Relaxed point defects in MgZnAl2Ga2Te2Se6 (C2)

Each is one defect in a periodic cell, named by the atoms that it adds and removes. Nearby atoms may have rearranged, and its site needn't be the most stable one. Unless it was free, the lattice is the bulk crystal's, which may come from another functional.

Mg in place of one Te atom (Al8Ga8Mg5Se24Te7Zn4, charge +4), relaxed in r2SCAN+rVV10:
56
Lattice="8.089 0 8.0454 8.2416 0 -8.118 0.0763 11.0412 -8.0817" pbc="T T T"
Se 8.318 9.555 -14.034
Ga 10.403 8.766 -10.78
Se 8.23 9.566 -10.358
Se 8.326 4.112 -10.2
Se 4.271 9.709 -10.16
Se 12.476 9.713 -10.221
Te 6.356 7.144 -8.355
Al 7.788 5.059 -8.107
Se 12.408 9.813 -6.191
Ga 14.386 8.264 -6.062
Se 4.1 9.71 -6.137
Se 8.089 9.738 -6.053
Ga 10.221 2.728 -6.005
Se 8.244 4.179 -6.011
Ga 6.045 8.293 -6.037
Se 12.247 4.03 -5.868
Se 4.188 4.096 -5.939
Mg 10.284 8.577 -5.77
Se 6.219 1.493 -4.269
Al 8.158 0.076 -4.152
Al 12.366 5.545 -4.077
Al 4.147 5.604 -4.102
Zn 16.271 5.659 -4.126
Se 2.113 6.936 -4.102
Zn 4.128 0.225 -3.992
Se 10.159 1.425 -3.997
Zn 8.025 5.634 -4.021
Se 10.288 6.861 -3.981
Se 14.232 7.046 -4
Se 6.057 7.078 -3.98
Ga 6.164 2.848 -2.284
Ga 14.33 2.796 -2.267
Se 4.042 4.034 -2.322
Se 12.263 4.049 -2.26
Se 8.157 9.575 -2.326
Se 8.211 4.168 -2.096
Ga 10.281 8.467 -2.068
Te 10.225 1.734 -0.268
Mg 8.152 0.015 -0.198
Al 12.216 0.121 -0.184
Te 2.034 1.618 -0.216
Te 6.042 7.096 -0.247
Al 4.076 0.032 -0.065
Mg 12.229 5.381 -0.095
Al 8.158 5.536 -0.074
Mg 8.167 10.823 -0.089
Te 14.299 1.615 0.042
Mg 4.633 4.775 -0.01
Te 6.05 1.724 0.066
Te 10.168 7.17 0.156
Se 8.107 4.224 1.978
Ga 10.161 2.914 2.061
Se 6.149 1.507 3.824
Zn 4.071 0.169 3.918
Al 8.127 0.157 4.013
Se 10.106 1.501 4.034

Mg in place of one Te atom (Al8Ga8Mg5Se24Te7Zn4, charge -2), loosely relaxed in r2SCAN+rVV10:
56
Lattice="8.089 0 8.0454 8.2416 0 -8.118 0.0763 11.0412 -8.0817" pbc="T T T"
Se 8.226 9.533 -14.101
Al 8.314 10.943 -12.151
Zn 8.496 5.693 -11.823
Se 8.428 9.438 -10.316
Se 12.53 9.78 -10.185
Se 4.206 9.694 -10.126
Ga 10.659 8.087 -9.825
Se 9.141 4.775 -9.561
Mg 11.433 5.625 -8.51
Te 6.271 7.006 -8.251
Mg 8.157 10.905 -8.308
Mg 16.242 10.942 -8.205
Al 8.59 5.896 -7.525
Mg 10.158 7.964 -6.634
Se 12.051 4.328 -6.225
Se 12.234 9.731 -6.226
Ga 6.026 8.31 -6.082
Ga 14.261 8.263 -6.058
Se 8.164 9.613 -6.072
Se 4.023 9.666 -6.133
Ga 10.114 2.882 -5.955
Se 4.162 4.051 -6.001
Se 8.026 4.107 -5.891
Se 6.255 1.342 -4.173
Al 4.119 5.597 -4.173
Al 12.251 5.567 -4.177
Zn 4.082 0.111 -4.055
Se 10.166 1.369 -4.061
Se 10.281 7.048 -4.112
Se 2.279 7.109 -4.109
Zn 8.162 5.613 -3.998
Se 14.241 6.95 -4.04
Se 6.091 7.02 -4.038
Ga 14.714 3.357 -2.692
Se 12.087 4.013 -2.464
Se 4.138 4.084 -2.341
Se 8.116 9.599 -2.29
Ga 6.176 2.845 -2.243
Ga 10.214 8.444 -2.108
Se 8.215 4.16 -2.001
Mg 12.22 5.223 -0.253
Al 12.38 0.162 -0.213
Te 10.206 1.606 -0.183
Te 14.301 1.841 -0.207
Te 2.009 1.588 -0.125
Te 5.901 6.946 -0.146
Al 4.047 0.012 -0.014
Al 8.022 5.454 0.043
Te 6.05 1.67 0.07
Te 10.106 7.047 0.075
Ga 10.129 2.893 2.072
Se 8.129 4.261 2.171
Se 6.127 1.365 3.692
Al 8.062 0.073 3.924
Zn 4.093 0.085 3.994
Se 10.063 1.446 4.034

Mg in place of one Te atom (Al8Ga8Mg5Se24Te7Zn4, charge +1, atomic moments summing to 0.5 μB), loosely relaxed in r2SCAN+rVV10:
56
Lattice="8.089 0 8.0454 8.2416 0 -8.118 0.0763 11.0412 -8.0817" pbc="T T T"
Se 8.298 9.55 -14.042
Zn 8.346 5.73 -12.138
Se 8.258 9.563 -10.304
Se 8.397 4.207 -10.174
Se 4.251 9.667 -10.176
Se 12.444 9.735 -10.159
Ga 10.391 8.345 -9.783
Mg 11.815 5.493 -8.266
Te 6.467 7.073 -8.285
Mg 8.171 11.008 -8.26
Al 8.566 5.469 -8.065
Al 4.156 11.012 -8.134
Mg 10.226 8.061 -6.763
Se 12.251 9.736 -6.186
Se 8.176 4.128 -6.082
Se 12.244 4.15 -6.102
Ga 6.116 8.321 -6.056
Ga 14.312 8.33 -6.063
Se 4.111 9.672 -6.11
Ga 10.22 2.806 -5.984
Se 8.22 9.653 -6.05
Se 4.157 4.149 -5.92
Al 12.34 5.549 -4.187
Se 10.303 6.95 -4.248
Al 8.212 0.012 -4.08
Zn 12.318 0.093 -4.114
Se 6.231 1.455 -4.143
Al 4.078 5.65 -4.065
Zn 8.105 5.601 -4.114
Se 14.24 7.009 -4.057
Zn 4.109 0.158 -4.035
Se 10.195 1.413 -4.026
Se 6.088 7.032 -4.025
Se 2.167 7.097 -3.858
Se 4.012 4.103 -2.261
Se 12.29 4.059 -2.336
Se 8.153 9.57 -2.33
Ga 6.113 2.893 -2.169
Ga 14.425 2.887 -2.221
Ga 10.263 8.42 -2.228
Se 8.191 4.168 -2.106
Al 12.278 0.087 -0.153
Te 2.043 1.566 -0.164
Te 10.237 1.678 -0.217
Te 5.968 7.055 -0.183
Mg 12.345 5.36 -0.129
Al 8.071 5.487 -0.071
Mg 8.12 10.83 -0.086
Te 10.151 7.083 0.004
Te 6.02 1.686 0.124
Te 14.295 1.679 0.081
Se 8.105 4.25 2.019
Ga 10.154 2.934 2.055
Se 6.191 1.477 3.91
Al 8.177 0.108 3.973
Se 10.121 1.505 4.031

Mg in place of one Te atom (Al8Ga8Mg5Se24Te7Zn4, charge +3, atomic moments summing to 0.5 μB), relaxed in r2SCAN+rVV10:
56
Lattice="8.089 0 8.0454 8.2416 0 -8.118 0.0763 11.0412 -8.0817" pbc="T T T"
Se 8.293 9.583 -14.046
Zn 8.196 5.663 -12.166
Ga 10.464 9.051 -11.175
Se 8.214 9.522 -10.328
Se 8.299 4.106 -10.222
Se 4.276 9.711 -10.14
Se 12.568 9.769 -10.1
Te 6.412 7.015 -8.34
Mg 8.247 11.028 -8.307
Al 7.515 4.693 -8.044
Se 12.419 9.845 -6.157
Ga 6.04 8.239 -6.075
Ga 14.38 8.268 -6.07
Se 4.123 9.702 -6.131
Se 8.079 9.723 -6.063
Ga 10.228 2.72 -5.949
Se 4.177 4.085 -5.941
Se 8.311 4.198 -5.913
Se 12.251 4.035 -5.845
Mg 10.288 8.585 -5.849
Se 6.23 1.486 -4.288
Al 8.146 0.033 -4.084
Zn 12.329 0.099 -4.11
Al 4.103 5.6 -4.104
Al 12.345 5.582 -4.084
Se 2.093 6.865 -4.058
Zn 4.141 0.231 -3.967
Se 10.166 1.388 -3.971
Zn 8.017 5.677 -3.984
Se 10.279 6.92 -4
Se 6.025 7.081 -3.98
Se 14.229 7.054 -4.007
Ga 14.326 2.832 -2.397
Ga 6.186 2.848 -2.314
Se 4.069 4.018 -2.329
Se 12.241 4.072 -2.28
Se 8.141 9.606 -2.302
Se 8.223 4.185 -2.082
Ga 10.272 8.499 -2.064
Te 2.062 1.63 -0.176
Te 10.238 1.733 -0.243
Te 6.014 7.064 -0.238
Al 12.273 0.176 -0.142
Mg 12.209 5.393 -0.096
Al 8.15 5.542 -0.059
Mg 8.147 10.893 -0.077
Al 4.098 0.029 -0.044
Te 6.077 1.729 0.049
Te 14.339 1.794 -0.009
Mg 4.697 4.675 0.003
Te 10.155 7.185 0.152
Se 8.083 4.216 1.974
Ga 10.146 2.921 2.069
Se 6.137 1.48 3.755
Al 8.119 0.149 3.999
Se 10.098 1.494 4.038

Mg in place of one Te atom (Al8Ga8Mg5Se24Te7Zn4, charge -3, atomic moments summing to 0.6 μB), loosely relaxed in r2SCAN+rVV10:
56
Lattice="8.089 0 8.0454 8.2416 0 -8.118 0.0763 11.0412 -8.0817" pbc="T T T"
Se 8.296 9.564 -14.115
Al 8.345 10.952 -12.192
Zn 8.398 5.596 -11.718
Se 8.441 9.47 -10.328
Se 4.192 9.72 -10.153
Se 12.504 9.811 -10.21
Ga 10.651 8.089 -9.824
Se 9.204 4.761 -9.474
Mg 11.512 5.625 -8.52
Te 6.266 7.014 -8.312
Mg 8.177 10.906 -8.298
Mg 16.257 10.958 -8.187
Al 4.12 11.033 -8.091
Al 8.597 5.946 -7.508
Mg 10.183 8.005 -6.625
Se 12.197 9.785 -6.266
Se 12.068 4.362 -6.2
Ga 6.039 8.254 -6.074
Se 4.016 9.641 -6.143
Se 8.174 9.63 -6.066
Ga 10.128 2.909 -5.957
Se 4.159 4.066 -6.001
Ga 14.291 8.183 -6.028
Se 8.035 4.131 -5.889
Se 6.261 1.328 -4.185
Se 10.178 1.407 -4.056
Al 4.105 5.578 -4.136
Al 12.285 5.558 -4.117
Se 2.22 7.031 -4.076
Se 10.296 7.036 -4.101
Zn 8.142 5.616 -3.979
Se 6.067 7.011 -3.965
Se 14.26 6.892 -3.85
Ga 14.704 3.365 -2.69
Se 12.08 3.954 -2.451
Se 4.113 4.007 -2.352
Ga 6.177 2.822 -2.259
Se 8.129 9.632 -2.294
Ga 10.215 8.447 -2.114
Se 8.224 4.125 -2.022
Mg 12.238 5.219 -0.266
Te 5.893 6.964 -0.305
Al 12.349 0.176 -0.219
Te 10.19 1.644 -0.198
Te 14.297 1.841 -0.213
Te 2.028 1.599 -0.125
Al 7.977 5.458 -0.006
Te 6.051 1.649 0.062
Te 10.097 7.023 0.051
Ga 10.111 2.924 2.057
Se 8.108 4.279 2.134
Se 6.121 1.38 3.695
Zn 4.078 0.087 3.947
Al 8.068 0.094 3.907
Zn 12.146 0.124 3.935
Se 10.05 1.486 4.028

Zn in place of one Se atom (Al8Ga8Mg4Se23Te8Zn5, charge +2), relaxed in r2SCAN+rVV10:
56
Lattice="8.089 0 8.0454 8.2416 0 -8.118 0.0763 11.0412 -8.0817" pbc="T T T"
Se 8.31 9.603 -13.932
Zn 6.174 8.27 -10.991
Ga 10.395 8.362 -10.285
Se 8.272 9.661 -10.34
Se 8.31 4.137 -10.181
Se 12.414 9.686 -10.222
Se 4.189 9.782 -10.238
Te 6.202 7.085 -8.404
Al 8.28 5.493 -8.185
Al 12.346 10.991 -8.157
Mg 8.248 10.944 -8.104
Te 10.242 7.15 -8.017
Ga 10.174 2.801 -6.093
Se 8.168 4.2 -6.144
Ga 6.156 8.463 -6.087
Se 4.1 9.722 -6.126
Se 12.253 9.743 -6.092
Se 12.314 4.013 -5.97
Se 8.284 9.578 -5.977
Se 4.184 4.043 -5.922
Ga 14.278 8.367 -5.465
Zn 4.089 0.266 -4.204
Se 6.241 1.541 -4.167
Se 2.239 7.057 -4.207
Se 10.263 7.061 -4.243
Zn 12.268 0.136 -4.126
Al 8.219 0.163 -4.139
Zn 0.634 5.305 -4.066
Al 11.783 5.295 -4.108
Al 4.189 5.604 -4.113
Zn 8.146 5.67 -4.135
Se 6.109 7.049 -4.115
Se 10.191 1.536 -4.04
Ga 14.379 2.76 -2.266
Se 8.135 9.572 -2.29
Ga 6.19 2.922 -2.194
Se 4.094 4.135 -2.243
Se 12.297 4.066 -2.233
Ga 10.225 8.39 -2.203
Se 8.204 4.289 -2.075
Te 10.277 1.619 -0.294
Te 2.027 1.541 -0.226
Al 4.114 0.032 -0.035
Te 14.272 1.6 0.039
Mg 12.162 5.338 -0.04
Mg 4.109 5.389 -0.029
Al 8.123 5.596 -0.022
Mg 8.109 10.753 -0.023
Te 6.095 1.676 0.085
Te 10.171 7.197 0.078
Te 6.12 7.203 0.222
Ga 10.166 2.827 1.994
Se 8.112 4.159 1.965
Se 6.149 1.455 3.853
Al 8.126 0.061 3.956
Se 10.056 1.527 4.022

Zn in place of one Se atom (Al8Ga8Mg4Se23Te8Zn5, charge +4), loosely relaxed in r2SCAN+rVV10:
56
Lattice="8.089 0 8.0454 8.2416 0 -8.118 0.0763 11.0412 -8.0817" pbc="T T T"
Se 8.261 9.618 -13.995
Zn 8.228 5.738 -12.049
Se 8.207 9.567 -10.362
Ga 10.341 8.407 -10.283
Se 8.333 4.207 -10.152
Se 12.373 9.745 -10.187
Se 4.199 9.781 -10.143
Te 6.227 7.235 -8.273
Al 8.238 5.593 -8.179
Mg 7.999 10.709 -8.151
Al 12.324 11.013 -8.145
Mg 4.24 5.402 -7.984
Te 10.27 7.182 -8.003
Ga 10.181 3.018 -6.138
Se 8.093 4.247 -6.145
Se 12.152 9.728 -6.11
Ga 6.086 8.445 -5.97
Ga 14.219 8.476 -5.987
Se 4.03 9.731 -6.047
Se 4.175 4.048 -5.867
Se 12.325 4.071 -5.91
Se 8.215 9.595 -5.898
Zn 8.172 6.094 -4.623
Se 10.147 1.426 -4.214
Se 6.165 1.529 -4.244
Al 12.25 5.688 -4.181
Al 8.082 0.051 -4.059
Al 4.08 5.635 -4.088
Se 2.114 7.037 -4.149
Se 10.307 7.076 -4.136
Se 6.048 7.054 -3.97
Se 14.196 7.073 -4.017
Ga 5.571 2.482 -2.199
Zn 10.663 2.573 -2.219
Ga 14.459 2.814 -2.199
Se 3.96 4.177 -2.189
Se 12.374 4.22 -2.225
Ga 10.214 8.521 -2.191
Se 8.094 9.627 -2.248
Te 1.99 1.651 -0.2
Te 6.17 7.238 -0.192
Al 3.983 0.016 0.01
Te 10.063 1.505 -0.005
Mg 4.125 5.408 0.039
Mg 8.092 10.886 -0.035
Te 6.035 1.673 0.146
Te 14.188 1.666 0.093
Te 10.325 7.245 0.086
Al 8.22 6.041 0.646
Se 8.006 4.226 2.099
Ga 10.111 3.019 2.196
Zn 12.101 0.148 3.937
Se 6.161 1.543 3.889
Zn 4.188 0.098 4.003
Al 8.104 0.1 3.997
Se 10.048 1.531 4.07

Zn in place of one Se atom (Al8Ga8Mg4Se23Te8Zn5, charge -2), loosely relaxed in r2SCAN+rVV10:
56
Lattice="8.089 0 8.0454 8.2416 0 -8.118 0.0763 11.0412 -8.0817" pbc="T T T"
Se 8.5 9.736 -14.068
Zn 8.265 5.893 -12.055
Se 8.278 9.594 -10.385
Ga 10.391 8.379 -10.303
Se 4.202 9.716 -10.213
Se 12.401 9.749 -10.197
Se 8.381 4.081 -10.116
Te 6.225 7.069 -8.343
Al 8.268 5.441 -8.157
Mg 8.24 10.839 -8.159
Al 4.148 11.025 -8.153
Te 10.248 7.122 -8.023
Se 12.232 9.791 -6.203
Se 8.178 4.2 -6.077
Ga 6.129 8.374 -6.055
Se 4.1 9.718 -6.108
Ga 10.264 2.917 -5.997
Se 4.158 4.043 -5.855
Se 8.235 9.577 -5.949
Se 12.31 4.142 -5.828
Ga 14.406 8.525 -5.564
Se 2.282 7.022 -4.153
Al 8.27 0.112 -4.134
Zn 12.277 0.162 -4.122
Se 6.246 1.469 -4.108
Zn 8.145 5.684 -4.066
Se 10.196 6.979 -4.147
Se 10.199 1.546 -3.999
Al 4.168 5.603 -4.036
Se 6.094 7.036 -4.033
Al 12.247 5.67 -3.879
Zn 14.271 6.942 -3.801
Ga 14.354 2.916 -2.185
Se 12.151 3.913 -2.186
Se 4.125 4.13 -2.159
Ga 10.234 8.387 -2.211
Se 8.144 9.627 -2.245
Ga 6.197 2.875 -2.145
Se 8.201 4.233 -2.053
Te 2.113 1.671 -0.182
Te 10.159 1.652 -0.199
Al 12.196 0.049 -0.089
Mg 8.175 10.952 -0.07
Mg 12.231 5.261 -0.05
Al 8.115 5.557 0.003
Te 6.094 1.603 0.119
Te 14.238 1.633 0.062
Mg 4.175 5.405 0.085
Te 10.2 7.118 0.058
Te 6.177 7.235 0.069
Se 8.13 4.276 2.049
Ga 10.088 2.899 2.076
Zn 12.166 0.143 3.862
Se 6.152 1.494 3.946
Al 8.101 0.075 3.976
Se 10.059 1.49 4.048

Zn in place of one Se atom (Al8Ga8Mg4Se23Te8Zn5, charge -4), loosely relaxed in r2SCAN+rVV10:
56
Lattice="8.089 0 8.0454 8.2416 0 -8.118 0.0763 11.0412 -8.0817" pbc="T T T"
Se 8.25 9.523 -14.015
Zn 8.365 5.683 -11.96
Se 8.265 9.588 -10.319
Ga 10.407 8.433 -10.232
Se 12.412 9.778 -10.156
Se 8.778 4.212 -10.092
Se 4.211 9.743 -10.127
Te 6.219 6.991 -8.297
Al 8.386 5.503 -8.175
Mg 16.228 10.899 -8.151
Mg 8.101 10.862 -8.099
Te 10.361 7.19 -7.964
Se 8.185 4.273 -6.136
Se 4.067 9.72 -6.08
Se 12.257 9.747 -6.13
Ga 10.151 2.888 -6.01
Ga 6.066 8.338 -6.05
Ga 14.222 8.302 -5.97
Se 8.198 9.513 -5.961
Se 4.056 4.104 -5.923
Se 12.255 4.093 -5.887
Se 10.398 7.258 -4.29
Se 6.211 1.416 -4.231
Al 8.121 0.028 -4.136
Zn 4.138 0.139 -4.073
Zn 12.355 0.162 -4.131
Se 10.123 1.388 -4.098
Se 6.084 7.002 -4.082
Se 2.22 7.057 -4.093
Al 4.157 5.578 -4.021
Al 12.1 5.583 -3.984
Se 14.193 6.89 -3.971
Zn 8.288 5.643 -3.922
Ga 14.24 3.45 -2.464
Ga 6.85 2.947 -2.282
Se 4.423 4.037 -2.26
Se 11.344 4.141 -2.237
Ga 10.258 8.384 -2.182
Se 8.146 9.603 -2.245
Zn 8.783 4.368 -2.012
Te 2.009 1.549 -0.122
Te 10.132 1.566 -0.101
Te 14.204 1.765 -0.107
Mg 4.129 5.263 -0.072
Mg 12.045 5.353 -0.129
Te 6.221 7.045 -0.093
Al 4.092 0.018 -0.01
Al 12.289 0.097 -0.042
Te 6.044 1.638 0.077
Al 8.33 5.435 0.065
Te 10.2 7.363 0.196
Ga 10.048 2.885 2.161
Se 8.072 4.263 2.212
Se 6.161 1.454 3.888
Al 8.035 0.032 3.954
Se 10.053 1.399 4.062

Zn in place of one Se atom (Al8Ga8Mg4Se23Te8Zn5, charge +1, atomic moments summing to 0.5 μB), relaxed in r2SCAN+rVV10:
56
Lattice="8.089 0 8.0454 8.2416 0 -8.118 0.0763 11.0412 -8.0817" pbc="T T T"
Se 8.397 9.662 -14.024
Se 8.18 9.535 -10.424
Ga 10.344 8.375 -10.29
Se 4.183 9.722 -10.252
Se 8.256 4.159 -10.17
Se 12.381 9.692 -10.233
Te 6.191 7.061 -8.361
Mg 8.234 10.82 -8.185
Al 12.332 11.03 -8.195
Al 8.274 5.498 -8.147
Te 10.251 7.146 -8.02
Se 8.21 4.195 -6.109
Ga 6.136 8.415 -6.059
Se 4.094 9.712 -6.128
Se 12.248 9.774 -6.143
Ga 10.311 2.941 -5.973
Se 8.247 9.577 -5.963
Se 4.155 4.019 -5.897
Se 12.396 4.196 -5.839
Ga 14.34 8.478 -5.686
Zn 4.099 0.228 -4.178
Se 6.246 1.52 -4.162
Se 2.253 7.036 -4.2
Se 10.249 7.045 -4.201
Al 8.227 0.128 -4.137
Zn 12.259 0.145 -4.139
Zn 0.623 5.309 -4.051
Al 4.197 5.585 -4.088
Zn 8.198 5.663 -4.098
Se 6.118 7.022 -4.076
Se 10.19 1.528 -4.006
Al 12.246 5.708 -3.934
Zn 13.845 7.758 -3.274
Ga 14.275 2.834 -2.256
Se 12.163 4.011 -2.251
Ga 6.198 2.891 -2.175
Se 4.108 4.122 -2.214
Ga 10.177 8.396 -2.226
Se 8.109 9.63 -2.249
Se 8.213 4.246 -2.062
Te 10.217 1.595 -0.267
Al 4.127 0.008 -0.053
Te 2.129 1.661 -0.144
Mg 12.181 5.268 -0.055
Mg 8.182 10.925 -0.055
Te 14.252 1.638 0.037
Mg 4.128 5.372 0.02
Al 8.143 5.583 -0.032
Te 6.13 1.625 0.096
Te 6.144 7.211 0.082
Te 10.192 7.165 0.061
Ga 10.132 2.809 2.02
Se 8.088 4.166 1.975
Se 6.126 1.477 3.874
Al 8.093 0.07 3.964
Se 10.053 1.499 4.042

Zn in place of one Se atom (Al8Ga8Mg4Se23Te8Zn5, charge +3, atomic moments summing to 0.5 μB), loosely relaxed in r2SCAN+rVV10:
56
Lattice="8.089 0 8.0454 8.2416 0 -8.118 0.0763 11.0412 -8.0817" pbc="T T T"
Se 8.28 9.579 -14.006
Zn 8.227 5.756 -12.068
Se 8.214 9.578 -10.353
Ga 10.324 8.396 -10.271
Se 8.3 4.22 -10.16
Se 12.356 9.748 -10.196
Se 4.183 9.773 -10.144
Te 6.203 7.222 -8.28
Al 8.217 5.588 -8.171
Mg 7.961 10.726 -8.133
Al 12.323 11.006 -8.143
Mg 4.215 5.389 -7.981
Te 10.255 7.168 -7.987
Ga 10.178 3.001 -6.133
Se 8.088 4.238 -6.138
Se 12.172 9.749 -6.093
Se 4.006 9.751 -6.091
Ga 6.049 8.444 -5.982
Ga 14.223 8.466 -6.01
Se 4.149 4.058 -5.855
Se 12.306 4.086 -5.917
Se 8.194 9.568 -5.891
Zn 8.136 6.05 -4.57
Se 10.13 1.417 -4.212
Se 6.185 1.51 -4.173
Al 12.232 5.693 -4.182
Al 8.044 0.039 -4.086
Zn 4.08 0.205 -4.058
Se 2.124 7.025 -4.133
Se 10.273 7.067 -4.12
Al 4.069 5.594 -4.012
Se 6.019 7.059 -3.98
Se 14.184 7.074 -4.029
Zn 10.567 2.608 -2.216
Ga 14.435 2.802 -2.186
Ga 6.279 2.957 -2.187
Se 4.089 4.061 -2.209
Se 12.336 4.209 -2.23
Ga 10.202 8.524 -2.175
Se 8.08 9.636 -2.227
Te 1.994 1.673 -0.214
Te 6.111 7.199 -0.205
Al 4.031 0.075 -0.036
Te 10.063 1.489 0
Mg 4.066 5.344 -0.036
Mg 8.105 10.907 -0.014
Te 6.054 1.682 0.121
Te 14.18 1.669 0.11
Te 10.261 7.189 0.075
Al 8.16 5.914 0.519
Se 7.997 4.211 2.114
Ga 10.103 2.999 2.203
Se 6.143 1.534 3.903
Zn 4.15 0.101 3.978
Al 8.091 0.088 3.993
Se 10.041 1.511 4.073

Zn in place of one Se atom (Al8Ga8Mg4Se23Te8Zn5, charge -1, atomic moments summing to 0.5 μB), loosely relaxed in r2SCAN+rVV10:
56
Lattice="8.089 0 8.0454 8.2416 0 -8.118 0.0763 11.0412 -8.0817" pbc="T T T"
Se 8.565 9.773 -14.073
Zn 8.342 5.791 -12.161
Se 8.245 9.582 -10.397
Ga 10.373 8.405 -10.271
Se 8.288 4.196 -10.173
Se 4.198 9.711 -10.19
Se 12.39 9.757 -10.186
Te 6.21 7.104 -8.311
Mg 8.206 10.811 -8.155
Al 8.26 5.505 -8.142
Te 10.259 7.155 -7.991
Se 8.169 4.22 -6.093
Se 4.083 9.748 -6.101
Se 12.374 9.746 -6.131
Ga 10.233 2.903 -6.013
Ga 6.108 8.402 -6.028
Se 8.226 9.574 -5.931
Se 4.138 4.045 -5.844
Se 12.297 4.108 -5.828
Ga 14.586 8.479 -5.712
Zn 4.1 0.148 -4.137
Al 8.258 0.134 -4.117
Zn 12.268 0.183 -4.115
Se 6.243 1.493 -4.123
Zn 8.159 5.685 -4.064
Se 2.243 7.046 -4.141
Se 10.233 6.975 -4.139
Se 10.187 1.562 -3.997
Al 4.144 5.602 -4.028
Se 6.078 7.028 -4.03
Al 12.221 5.578 -3.871
Zn 14.208 6.934 -3.934
Ga 14.312 2.896 -2.178
Ga 10.232 8.382 -2.197
Se 8.138 9.609 -2.247
Ga 6.195 2.875 -2.144
Se 12.114 3.899 -2.147
Se 4.127 4.141 -2.147
Se 8.218 4.21 -2.062
Te 10.175 1.58 -0.15
Te 2.099 1.695 -0.207
Al 4.066 0.009 -0.069
Mg 8.181 10.96 -0.098
Al 12.242 0.013 -0.039
Mg 12.235 5.28 -0.028
Al 8.14 5.559 -0.036
Te 6.188 7.226 -0.012
Te 6.095 1.611 0.127
Te 14.256 1.647 0.091
Mg 4.161 5.407 0.102
Te 10.202 7.135 0.089
Se 8.088 4.252 2.015
Ga 10.089 2.886 2.096
Se 6.151 1.502 3.948
Al 8.1 0.073 3.988
Se 10.066 1.48 4.062

Zn in place of one Se atom (Al8Ga8Mg4Se23Te8Zn5, charge -3, atomic moments summing to 0.5 μB), relaxed in r2SCAN+rVV10:
56
Lattice="8.089 0 8.0454 8.2416 0 -8.118 0.0763 11.0412 -8.0817" pbc="T T T"
Se 8.236 9.529 -14.014
Zn 8.356 5.695 -11.962
Se 8.255 9.574 -10.312
Ga 10.404 8.432 -10.219
Se 8.716 4.205 -10.087
Se 4.226 9.733 -10.139
Se 12.417 9.766 -10.141
Te 6.23 6.99 -8.269
Al 8.382 5.5 -8.153
Mg 8.116 10.859 -8.103
Mg 16.241 10.91 -8.147
Te 10.361 7.173 -7.956
Se 8.206 4.216 -6.114
Se 4.15 9.737 -6.087
Se 12.233 9.756 -6.113
Ga 10.196 2.84 -6
Ga 6.132 8.328 -6.023
Ga 14.207 8.323 -5.967
Se 8.239 9.525 -5.953
Se 4.068 4.107 -5.938
Se 12.274 4.077 -5.889
Se 6.219 1.412 -4.257
Se 10.311 7.178 -4.229
Al 8.134 0.017 -4.123
Zn 4.126 0.151 -4.062
Zn 12.379 0.155 -4.108
Se 10.143 1.365 -4.079
Se 2.211 7.07 -4.091
Al 4.133 5.585 -4.045
Zn 8.278 5.593 -4.016
Al 12.108 5.561 -3.991
Se 14.164 6.904 -3.975
Se 6.106 6.969 -4.04
Ga 14.216 3.434 -2.471
Ga 6.709 3.045 -2.41
Se 4.328 4.031 -2.28
Se 11.333 4.128 -2.255
Se 8.139 9.61 -2.237
Ga 10.25 8.407 -2.148
Zn 8.772 4.304 -1.937
Te 2.043 1.539 -0.128
Te 10.123 1.593 -0.108
Te 14.199 1.76 -0.126
Mg 4.131 5.255 -0.065
Mg 12.049 5.353 -0.147
Te 6.196 7.066 -0.094
Al 4.151 0.035 -0.034
Al 12.277 0.102 -0.045
Te 6.103 1.7 -0.018
Al 8.325 5.502 0.098
Te 10.218 7.378 0.227
Ga 10.056 2.893 2.162
Se 8.08 4.275 2.204
Se 6.172 1.469 3.87
Al 8.049 0.046 3.963
Se 10.057 1.423 4.073

Zn in place of one Te atom (Al8Ga8Mg4Se24Te7Zn5, charge +2), loosely relaxed in r2SCAN+rVV10:
56
Lattice="8.089 0 8.0454 8.2416 0 -8.118 0.0763 11.0412 -8.0817" pbc="T T T"
Se 8.245 9.56 -13.992
Zn 8.231 5.658 -12.107
Ga 10.404 8.758 -10.74
Se 8.241 9.585 -10.345
Se 4.241 9.664 -10.161
Se 12.47 9.738 -10.204
Se 8.47 4.338 -10.029
Te 6.377 7.173 -8.264
Mg 8.233 10.939 -8.164
Mg 12.025 5.509 -8.13
Al 4.135 11.012 -8.122
Al 8.533 5.73 -7.929
Zn 10.12 7.609 -6.631
Se 12.108 9.587 -6.197
Se 8.165 4.189 -6.099
Se 4.122 9.731 -6.052
Ga 10.188 2.826 -6.019
Se 12.265 4.092 -6.032
Ga 14.255 8.326 -6.033
Ga 6.13 8.37 -6.005
Se 8.31 9.549 -5.996
Se 4.182 4.088 -5.908
Zn 12.367 0.246 -4.154
Zn 4.064 0.095 -4.067
Al 8.14 0.113 -4.127
Se 6.154 1.488 -4.136
Al 12.34 5.502 -4.12
Al 4.159 5.596 -4.068
Zn 8.101 5.567 -4.062
Se 10.299 6.875 -4.143
Se 2.148 6.978 -4.138
Se 10.157 1.462 -4.031
Se 6.096 7.03 -3.996
Se 14.213 7.001 -4.025
Se 12.345 4.027 -2.259
Se 8.158 9.546 -2.306
Se 3.993 4.142 -2.195
Ga 10.269 8.401 -2.184
Ga 6.087 2.885 -2.12
Ga 14.509 2.926 -2.089
Se 8.173 4.144 -2.06
Te 2.027 1.569 -0.18
Te 10.226 1.673 -0.228
Te 6.042 7.109 -0.185
Al 12.208 0.033 -0.081
Mg 12.343 5.367 -0.079
Mg 8.154 10.784 -0.065
Al 8.097 5.482 -0.034
Te 6.05 1.611 0.135
Te 14.286 1.575 0.135
Te 10.162 7.09 0.053
Se 8.088 4.205 2.035
Ga 10.151 2.91 2.067
Al 8.209 0.073 3.992
Se 6.27 1.531 4.004
Se 10.128 1.502 4.048
